Relaxed crystal structures

Zr15N16 (Im-3m), relaxed in r2SCAN:
{"group": "Im-3m", "cell": {"a": 9.143}, "sites": [["Zr", "6b", 0, 0.5, 0.5], ["Zr", "24h", 0, 0.2459, 0.2459], ["N", "12e", 0.2568, 0, 0], ["N", "12d", 0.25, 0, 0.5], ["N", "8c", 0.25, 0.25, 0.25]]}

Zr24N31 (R3), relaxed in r2SCAN:
{"group": "R3", "cell": {"a": 9.554, "c": 23.589}, "sites": [["Zr", "9b", 0.8308, 0.0448, 0.0695], ["Zr", "9b", 0.8315, 0.043, 0.3174], ["Zr", "9b", 0.8345, 0.0439, 0.5671], ["Zr", "9b", 0.8351, 0.0434, 0.8171], ["Zr", "9b", 0.8332, 0.7911, 0.1927], ["Zr", "9b", 0.8339, 0.7909, 0.4416], ["Zr", "9b", 0.8335, 0.7918, 0.6919], ["Zr", "9b", 0.8325, 0.7874, 0.9401], ["N", "9b", 0.8779, 0.2574, 0.1196], ["N", "9b", 0.8683, 0.258, 0.3673], ["N", "9b", 0.8763, 0.2535, 0.6191], ["N", "9b", 0.8772, 0.2548, 0.8695], ["N", "9b", 0.8756, 0.6209, 0.2444], ["N", "9b", 0.8771, 0.6226, 0.494], ["N", "9b", 0.876, 0.622, 0.744], ["N", "9b", 0.8782, 0.6247, 0.9942], ["N", "3a", 0, 0, 0.1178], ["N", "3a", 0, 0, 0.2441], ["N", "3a", 0, 0, 0.3699], ["N", "3a", 0, 0, 0.4943], ["N", "3a", 0, 0, 0.6201], ["N", "3a", 0, 0, 0.7447], ["N", "3a", 0, 0, 0.8708]]}

Zr11N12 (P-31m), relaxed in r2SCAN:
{"group": "P-31m", "cell": {"a": 5.57, "c": 11.01}, "sites": [["Zr", "2c", "1/3", "2/3", 0], ["Zr", "2e", 0, 0, 0.2182], ["Zr", "4h", "1/3", "2/3", 0.2523], ["Zr", "1b", 0, 0, 0.5], ["Zr", "2d", "1/3", "2/3", 0.5], ["N", "6k", 0.3536, 0, 0.1303], ["N", "6k", 0.6733, 0, 0.3725]]}

Zr15N16 (P-6m2), relaxed in r2SCAN:
{"group": "P-6m2", "cell": {"a": 6.422, "c": 10.762}, "sites": [["Zr", "3j", 0.4921, 0.5079, 0], ["Zr", "6n", 0.8355, 0.1645, 0.2445], ["Zr", "2h", "1/3", "2/3", 0.2604], ["Zr", "3k", 0.1651, 0.8349, 0.5], ["Zr", "1f", "2/3", "1/3", 0.5], ["N", "6n", 0.1741, 0.8259, 0.1349], ["N", "2i", "2/3", "1/3", 0.1279], ["N", "2g", 0, 0, 0.3682], ["N", "6n", 0.5024, 0.4976, 0.3685]]}

Zr26N27 (Fm-3m), relaxed in r2SCAN:
{"group": "Fm-3m", "cell": {"a": 13.737}, "sites": [["Zr", "48h", 0, 0.1626, 0.1626], ["Zr", "24e", 0.3381, 0, 0], ["Zr", "32f", 0.3339, 0.3339, 0.3339], ["N", "24e", 0.1733, 0, 0], ["N", "32f", 0.167, 0.167, 0.167], ["N", "4b", 0.5, 0.5, 0.5], ["N", "48i", 0.5, 0.1681, 0.1681]]}

ZrN2 (I4/mcm), relaxed in r2SCAN:
{"group": "I4/mcm", "cell": {"a": 4.581, "c": 5.741}, "sites": [["Zr", "4a", 0, 0, 0.25], ["N", "8h", 0.111, 0.611, 0]]}

Zr37N38 (R-3), relaxed in r2SCAN:
{"group": "R-3", "cell": {"a": 14.117, "c": 15.874}, "sites": [["Zr", "18f", 0.1542, 0.8973, 0.0007], ["Zr", "18f", 0.1407, 0.0173, 0.3325], ["Zr", "18f", 0.2458, 0.2799, 0.3324], ["Zr", "18f", 0.1193, 0.1371, 0.1628], ["Zr", "18f", 0.2854, 0.0366, 0.1692], ["Zr", "18f", 0.1769, 0.7739, 0.1667], ["Zr", "3b", 0, 0, 0.5], ["N", "18f", 0.1465, 0.0191, 0.0869], ["N", "18f", 0.2634, 0.1576, 0.2495], ["N", "18f", 0.1578, 0.8952, 0.2494], ["N", "18f", 0.2982, 0.9131, 0.083], ["N", "18f", 0.2433, 0.2798, 0.0822], ["N", "18f", 0.123, 0.1399, 0.4164], ["N", "6c", 0, 0, 0.2495]]}
